Relaxed structures: P63/mcm Zr5Si3(10-11) on Pnma SnS(100)

1 cell of Zr5Si3(10-11) on 4 of SnS(100), with [1-210] along [010]; the film is strained by −0.2% and −0.8% in the plane and +0.4% along its normal. The learned potential PET-MAD placed the film on the substrate, for up to three pairs of terminations. DFT then relaxed up to 6 Å on each side of the interface, with the rest of the substrate held and the rest of the film rigid, and the same atoms of each slab alone.

The interface (32 S, 18 Si, 32 Sn and 30 Zr atoms), relaxed in r2SCAN+rVV10:
112
Lattice="-7.9245 0 0 -3.9622 -8.8518 0 0 0 48" pbc="T T F"
Sn -8.92 -4.883 7.177
Sn -4.958 -4.883 7.177
Sn -4.958 -0.457 7.177
Sn -0.996 -0.457 7.177
S -6.939 -6.617 7.541
S -2.977 -6.617 7.541
S -6.939 -2.191 7.541
S -2.977 -2.191 7.541
S -8.922 -8.843 9.742
S -4.96 -8.843 9.742
S -8.922 -4.417 9.742
S -4.96 -4.417 9.742
Sn -10.906 -7.113 10.089
Sn -6.944 -7.113 10.089
Sn -6.944 -2.687 10.089
Sn -2.982 -2.687 10.089
Sn -8.915 -6.082 12.788
Sn -4.953 -6.082 12.788
Sn -4.953 -1.656 12.788
Sn -0.991 -1.656 12.788
S -10.896 -8.782 13.134
S -6.934 -8.782 13.134
S -6.934 -4.356 13.134
S -2.972 -4.356 13.134
S -8.915 -6.569 15.378
S -4.953 -6.569 15.378
S -4.953 -2.144 15.378
S -0.991 -2.144 15.378
Sn -10.896 -8.295 15.724
Sn -6.934 -8.295 15.724
Sn -6.934 -3.869 15.724
Sn -2.972 -3.869 15.724
Sn -8.915 -4.982 18.369
Sn -4.953 -4.982 18.369
Sn -4.953 -0.557 18.369
Sn -0.991 -0.557 18.369
S -10.896 -6.708 18.716
S -6.934 -6.708 18.716
S -6.934 -2.282 18.716
S -2.972 -2.282 18.716
S -8.915 -4.495 20.96
S -4.953 -4.495 20.96
S -4.953 -0.069 20.96
S -0.991 -0.069 20.96
Sn -10.896 -7.195 21.306
Sn -6.934 -7.195 21.306
Sn -6.934 -2.769 21.306
Sn -2.972 -2.769 21.306
Sn -4.976 -1.369 23.628
Sn -0.945 -1.431 23.751
S -6.89 -8.642 24.024
Sn -8.846 -6 24.109
S -2.964 -4.351 24.158
S -10.907 -8.648 24.312
S -6.802 -4.406 24.691
Sn -4.709 -6.157 25.086
S -4.773 -1.795 26.288
Sn -3.326 -3.744 26.688
S -1.266 -2.231 26.7
Sn -6.76 -8.774 26.931
S -9.193 -6.018 26.852
Sn -7.477 -4.02 27.122
Sn -11.258 -8.571 27.462
S -5.923 -6.379 28.461
Zr -3.446 -5.846 28.57
Zr -5.367 -1.474 28.744
Zr -8.39 -7.085 29.083
Zr -8.453 -1.772 29.634
Si -2.952 -0.667 29.609
Si -9.259 -4.537 29.859
Zr -6.478 -4.39 29.854
Si -10.814 -8.287 30.154
Zr -5.483 -7.512 30.752
Zr -3.518 -3.152 30.788
Si -6.069 -2.261 31.405
Zr -8.497 -8.74 31.573
Si -7.631 -6.1 31.787
Zr -10.436 -6.187 31.877
Zr -8.483 -3.419 32.216
Si -2.097 -1.102 32.174
Zr -7.483 -0.384 32.926
Zr -5.531 -4.79 32.972
Si -2.968 -4.077 33.548
Zr -4.485 -1.704 33.684
Zr -6.496 -7.908 34.012
Si -9.355 -7.902 34.067
Zr -8.469 -5.242 34.383
Si -6.925 -2.883 34.5
Zr -3.502 -6.542 35.133
Zr -1.549 -2.147 35.09
Si -6.051 -5.805 35.714
Zr -4.507 -3.442 35.836
Zr -6.472 -0.769 36.2
Si -3.634 -0.794 36.207
Zr -8.494 -6.985 36.576
Si -2.088 -4.627 36.671
Zr -7.457 -3.864 37.237
Zr -5.504 -8.285 37.312
Zr -4.502 -5.243 37.968
Si -10.895 -7.604 38.061
Si -5.346 -2.521 38.343
Zr -2.531 -2.578 38.385
Zr -8.388 -8.714 38.758
Si -6.937 -6.271 38.776
Zr -9.524 -5.598 39.428
Zr -7.495 -1.242 39.361
Si -2.075 -0.483 39.999
Zr -4.691 -6.992 40.335
Zr -6.49 -4.107 40.327
Si -3.8 -4.279 40.447
Si -10.18 -8.063 40.624
Zr -4.558 -1.668 40.873

The strained slab of P63/mcm Zr5Si3(10-11) alone (18 Si and 30 Zr atoms), relaxed in r2SCAN+rVV10:
48
Lattice="-7.9245 0 0 -3.9622 -8.8518 0 0 0 25.6" pbc="T T F"
Zr -5.438 -1.441 6.816
Zr -3.596 -5.788 6.923
Zr -8.387 -7.074 7.185
Si -2.969 -0.614 7.221
Si -9.267 -4.496 7.642
Zr -6.469 -4.507 7.78
Zr -8.439 -1.714 7.82
Si -10.836 -8.252 8.025
Zr -5.503 -7.564 8.743
Zr -3.464 -3.098 8.704
Si -6.034 -2.367 9.332
Zr -8.473 -8.828 9.465
Zr -10.413 -6.209 9.829
Si -7.603 -6.175 9.752
Zr -8.44 -3.502 10.16
Si -2.06 -1.171 10.228
Zr -5.488 -4.849 10.89
Zr -7.446 -0.438 10.862
Si -2.943 -4.086 11.48
Zr -4.492 -1.743 11.616
Si -9.337 -7.944 11.993
Zr -6.491 -7.939 11.958
Zr -8.454 -5.283 12.324
Si -6.91 -2.925 12.441
Zr -1.534 -2.188 13.031
Zr -3.487 -6.583 13.074
Si -6.035 -5.846 13.655
Zr -4.491 -3.483 13.777
Zr -6.456 -0.81 14.141
Si -3.619 -0.836 14.148
Zr -8.479 -7.026 14.517
Si -9.997 -4.668 14.612
Zr -7.441 -3.906 15.178
Zr -5.488 -8.326 15.253
Zr -4.487 -5.285 15.909
Si -10.879 -7.645 16.002
Si -5.331 -2.562 16.284
Zr -2.516 -2.619 16.326
Zr -8.372 -8.756 16.699
Si -6.922 -6.312 16.717
Zr -7.479 -1.283 17.302
Zr -9.508 -5.639 17.369
Si -2.059 -0.524 17.94
Zr -4.675 -7.033 18.276
Zr -6.474 -4.149 18.268
Si -3.784 -4.32 18.388
Si -10.165 -8.105 18.565
Zr -4.542 -1.709 18.814

The interface (32 S, 18 Si, 32 Sn and 30 Zr atoms), relaxed in r2SCAN+rVV10:
112
Lattice="-7.9245 0 0 -3.9622 -8.8518 0 0 0 48" pbc="T T F"
Sn -8.92 -4.883 6.931
Sn -4.958 -4.883 6.931
Sn -4.958 -0.457 6.931
Sn -0.996 -0.457 6.931
S -6.939 -6.617 7.295
S -2.977 -6.617 7.295
S -6.939 -2.191 7.295
S -2.977 -2.191 7.295
S -8.922 -8.843 9.495
S -4.96 -8.843 9.495
S -8.922 -4.417 9.495
S -4.96 -4.417 9.495
Sn -10.906 -7.113 9.843
Sn -6.944 -7.113 9.843
Sn -6.944 -2.687 9.843
Sn -2.982 -2.687 9.843
Sn -8.915 -6.082 12.542
Sn -4.953 -6.082 12.542
Sn -4.953 -1.656 12.542
Sn -0.991 -1.656 12.542
S -10.896 -8.782 12.888
S -6.934 -8.782 12.888
S -6.934 -4.356 12.888
S -2.972 -4.356 12.888
S -8.915 -6.569 15.132
S -4.953 -6.569 15.132
S -4.953 -2.144 15.132
S -0.991 -2.144 15.132
Sn -10.896 -8.295 15.478
Sn -6.934 -8.295 15.478
Sn -6.934 -3.869 15.478
Sn -2.972 -3.869 15.478
Sn -8.915 -4.982 18.123
Sn -4.953 -4.982 18.123
Sn -4.953 -0.557 18.123
Sn -0.991 -0.557 18.123
S -10.896 -6.708 18.47
S -6.934 -6.708 18.47
S -6.934 -2.282 18.47
S -2.972 -2.282 18.47
S -8.915 -4.495 20.714
S -4.953 -4.495 20.714
S -4.953 -0.069 20.714
S -0.991 -0.069 20.714
Sn -10.896 -7.195 21.06
Sn -6.934 -7.195 21.06
Sn -6.934 -2.769 21.06
Sn -2.972 -2.769 21.06
Sn -9.045 -5.79 23.282
Sn -0.99 -1.415 23.529
Sn -4.962 -5.908 23.687
S -6.835 -8.566 23.845
S -10.851 -8.618 23.935
Sn -4.818 -1.435 23.897
S -2.97 -4.278 23.972
S -7.029 -4.229 24.142
S -1.291 -2.123 26.185
S -4.916 -6.189 26.281
Sn -11.1 -8.028 26.573
Sn -7.643 -4.255 26.598
Sn -3.574 -0.813 26.61
S -8.634 -6.621 26.885
Zr -6.252 -7.053 28.273
S -6.669 -1.652 28.259
Sn -4.114 -2.983 28.587
Zr -1.264 -1.303 28.678
Si -3.695 -7.683 29.286
Zr -9.167 -6.586 29.447
Zr -7.003 -3.846 29.522
Si -1.844 -3.836 29.649
Si -7.599 -8.819 29.967
Zr -4.178 -5.233 30.585
Zr -6.194 -0.825 30.574
Si -6.769 -6.123 31.005
Zr -5.232 -8.498 31.266
Si -8.348 -2.295 31.49
Zr -3.232 -2.15 31.635
Si -10.741 -7.25 31.952
Zr -9.149 -4.93 31.995
Zr -8.174 -7.916 32.697
Zr -6.241 -3.562 32.725
Si -3.677 -4.271 33.293
Zr -5.219 -6.635 33.403
Zr -7.206 -0.436 33.76
Si -2.14 -0.43 33.803
Zr -9.177 -3.101 34.131
Si -7.632 -5.46 34.248
Zr -10.181 -6.196 34.837
Zr -4.21 -1.801 34.881
Si -6.758 -2.538 35.462
Zr -5.214 -4.901 35.583
Zr -7.184 -7.559 35.944
Si -4.338 -7.546 35.931
Zr -1.26 -1.358 36.293
Si -2.795 -3.728 36.428
Zr -8.166 -4.455 37.014
Zr -6.213 -0.045 37.039
Zr -5.224 -3.102 37.722
Si -3.676 -0.765 37.709
Si -6.063 -5.785 38.145
Zr -3.233 -5.813 38.159
Zr -5.21 -8.434 38.416
Si -7.62 -1.947 38.568
Zr -8.175 -7.162 39.149
Zr -2.272 -2.728 39.172
Si -10.761 -7.993 39.8
Zr -7.242 -4.078 40.129
Zr -5.226 -1.41 40.11
Si -4.477 -4.102 40.181
Si -2.789 -0.19 40.634
Zr -5.225 -6.709 40.672
Zr -8.249 -1.098 41.105

The strained slab of P63/mcm Zr5Si3(10-11) alone (18 Si and 30 Zr atoms), relaxed in r2SCAN+rVV10:
48
Lattice="-7.9245 0 0 -3.9622 -8.8518 0 0 0 25.6" pbc="T T F"
Zr -6.113 -6.926 6.551
Si -3.631 -7.821 7.009
Zr -1.241 -1.298 6.967
Si -1.929 -3.877 7.434
Zr -7.114 -3.92 7.543
Zr -9.146 -6.624 7.574
Si -7.561 -8.849 7.849
Zr -4.163 -5.252 8.466
Zr -6.171 -0.843 8.513
Si -6.741 -6.056 9.087
Zr -5.179 -8.419 9.228
Si -8.296 -2.227 9.485
Zr -3.215 -2.178 9.504
Si -10.687 -7.224 9.93
Zr -9.143 -4.879 9.925
Zr -8.153 -7.944 10.626
Zr -6.2 -3.543 10.643
Si -3.65 -4.266 11.23
Zr -5.176 -6.646 11.366
Si -2.115 -0.453 11.726
Zr -7.182 -0.441 11.71
Zr -9.149 -3.104 12.075
Si -7.605 -5.463 12.192
Zr -10.153 -6.2 12.781
Zr -4.182 -1.805 12.825
Si -6.731 -2.541 13.405
Zr -5.186 -4.904 13.527
Zr -7.157 -7.562 13.888
Si -4.311 -7.55 13.875
Zr -1.232 -1.361 14.237
Si -2.768 -3.732 14.372
Zr -8.138 -4.459 14.958
Zr -6.186 -0.049 14.983
Zr -5.197 -3.105 15.666
Si -3.649 -0.768 15.653
Si -6.036 -5.788 16.089
Zr -3.206 -5.817 16.103
Zr -5.182 -8.438 16.36
Si -7.593 -1.951 16.512
Zr -8.148 -7.166 17.093
Zr -2.244 -2.732 17.116
Si -10.733 -7.996 17.744
Zr -7.215 -4.081 18.073
Si -4.45 -4.106 18.125
Zr -5.199 -1.414 18.053
Zr -5.197 -6.712 18.616
Si -2.762 -0.194 18.578
Zr -8.222 -1.101 19.049

The interface (32 S, 18 Si, 32 Sn and 30 Zr atoms), relaxed in r2SCAN+rVV10:
112
Lattice="-7.9245 0 0 -3.9622 -8.8518 0 0 0 48" pbc="T T F"
Sn -8.92 -4.883 7.173
Sn -4.958 -4.883 7.173
Sn -4.958 -0.457 7.173
Sn -0.996 -0.457 7.173
S -6.939 -6.617 7.537
S -2.977 -6.617 7.537
S -6.939 -2.191 7.537
S -2.977 -2.191 7.537
S -8.922 -8.843 9.738
S -4.96 -8.843 9.738
S -8.922 -4.417 9.738
S -4.96 -4.417 9.738
Sn -10.906 -7.113 10.086
Sn -6.944 -7.113 10.086
Sn -6.944 -2.687 10.086
Sn -2.982 -2.687 10.086
Sn -8.915 -6.082 12.784
Sn -4.953 -6.082 12.784
Sn -4.953 -1.656 12.784
Sn -0.991 -1.656 12.784
S -10.896 -8.782 13.131
S -6.934 -8.782 13.131
S -6.934 -4.356 13.131
S -2.972 -4.356 13.131
S -8.915 -6.569 15.374
S -4.953 -6.569 15.374
S -4.953 -2.144 15.374
S -0.991 -2.144 15.374
Sn -10.896 -8.295 15.721
Sn -6.934 -8.295 15.721
Sn -6.934 -3.869 15.721
Sn -2.972 -3.869 15.721
Sn -8.915 -4.982 18.366
Sn -4.953 -4.982 18.366
Sn -4.953 -0.557 18.366
Sn -0.991 -0.557 18.366
S -10.896 -6.708 18.712
S -6.934 -6.708 18.712
S -6.934 -2.282 18.712
S -2.972 -2.282 18.712
S -8.915 -4.495 20.956
S -4.953 -4.495 20.956
S -4.953 -0.069 20.956
S -0.991 -0.069 20.956
Sn -10.896 -7.195 21.303
Sn -6.934 -7.195 21.303
Sn -6.934 -2.769 21.303
Sn -2.972 -2.769 21.303
Sn -8.871 -5.994 23.701
Sn -0.979 -1.376 23.729
Sn -4.899 -1.453 23.765
S -6.881 -8.551 24.028
S -10.846 -8.713 24.085
Sn -4.721 -5.921 24.168
S -6.914 -4.33 24.34
S -2.761 -4.305 24.44
S -8.971 -7.135 26.25
Sn -8.259 -3.768 26.492
S -1.317 -1.454 26.497
Sn -3.886 -0.719 26.558
Sn -3.574 -7.317 26.846
S -6.408 -1.964 27.454
S -5.986 -5.697 27.858
Sn -3.313 -4.571 28.359
Zr -8.439 -6.062 28.466
Si -6.835 -8.771 28.974
Zr -8.246 -0.859 29.006
Zr -6.196 -3.592 29.259
Si -9.01 -3.648 29.511
Si -10.755 -7.399 29.711
Zr -5.442 -6.682 30.167
Zr -3.369 -2.273 30.357
Zr -8.398 -7.871 30.945
Si -5.909 -1.442 30.954
Si -7.511 -5.208 31.276
Zr -2.406 -5.307 31.436
Zr -8.322 -2.509 31.738
Si -1.967 -0.216 31.669
Zr -11.304 -8.363 32.374
Zr -5.379 -3.951 32.493
Si -2.816 -3.204 33.085
Zr -4.314 -0.822 33.164
Si -9.2 -7.04 33.539
Zr -6.343 -7.029 33.496
Zr -8.306 -4.379 33.88
Si -6.754 -1.991 33.995
Zr -3.342 -5.662 34.639
Zr -1.389 -1.267 34.595
Si -5.89 -4.925 35.219
Zr -4.346 -2.562 35.341
Zr -10.275 -8.759 35.702
Si -7.439 -8.756 35.7
Zr -8.316 -6.102 36.053
Si -1.933 -3.746 36.178
Zr -5.358 -7.41 36.823
Zr -7.298 -3.021 36.757
Si -10.74 -6.692 37.46
Zr -4.362 -4.353 37.501
Si -5.206 -1.675 37.909
Zr -2.389 -1.647 37.865
Zr -8.293 -7.871 38.198
Si -6.76 -5.499 38.341
Zr -9.327 -4.721 38.942
Zr -7.313 -0.303 38.926
Si -5.931 -8.415 39.632
Zr -4.376 -6.094 39.86
Zr -6.411 -3.353 39.888
Si -3.558 -3.336 39.972
Si -9.849 -7.24 40.407
Zr -4.398 -0.751 40.469
Zr -1.37 -2.014 40.813
Zr -7.388 -6.376 40.882

The strained slab of P63/mcm Zr5Si3(10-11) alone (18 Si and 30 Zr atoms), relaxed in r2SCAN+rVV10:
48
Lattice="-7.9245 0 0 -3.9622 -8.8518 0 0 0 25.6" pbc="T T F"
Zr -8.269 -6.085 6.762
Si -6.565 -8.585 7.028
Si -8.968 -3.493 7.156
Zr -8.086 -0.739 7.349
Zr -6.3 -3.694 7.354
Si -10.691 -7.26 7.574
Zr -5.266 -6.555 8.296
Zr -3.248 -2.201 8.268
Zr -8.373 -7.949 8.871
Si -5.849 -1.515 8.882
Zr -10.243 -5.188 9.221
Si -7.435 -5.298 9.323
Si -1.897 -0.17 9.574
Zr -8.294 -2.556 9.665
Zr -11.259 -8.347 10.34
Zr -5.328 -3.934 10.412
Si -2.775 -3.179 10.995
Zr -4.276 -0.792 11.085
Si -9.15 -6.983 11.428
Zr -6.307 -7.031 11.463
Zr -8.278 -4.337 11.831
Si -6.72 -1.96 11.915
Zr -1.354 -1.245 12.525
Zr -3.307 -5.64 12.568
Si -5.855 -4.904 13.149
Zr -4.311 -2.541 13.271
Zr -10.24 -8.738 13.632
Si -7.403 -8.735 13.63
Zr -8.281 -6.081 13.983
Si -1.898 -3.725 14.108
Zr -7.263 -3 14.687
Zr -5.323 -7.389 14.753
Si -10.704 -6.671 15.39
Zr -4.327 -4.332 15.43
Si -5.171 -1.654 15.838
Zr -2.354 -1.625 15.795
Zr -8.258 -7.85 16.128
Si -6.725 -5.478 16.27
Zr -9.292 -4.7 16.872
Zr -7.278 -0.282 16.856
Si -5.895 -8.393 17.562
Zr -4.34 -6.073 17.79
Zr -6.376 -3.332 17.818
Si -3.522 -3.314 17.902
Si -9.814 -7.218 18.337
Zr -4.363 -0.73 18.399
Zr -1.335 -1.992 18.743
Zr -7.353 -6.355 18.811
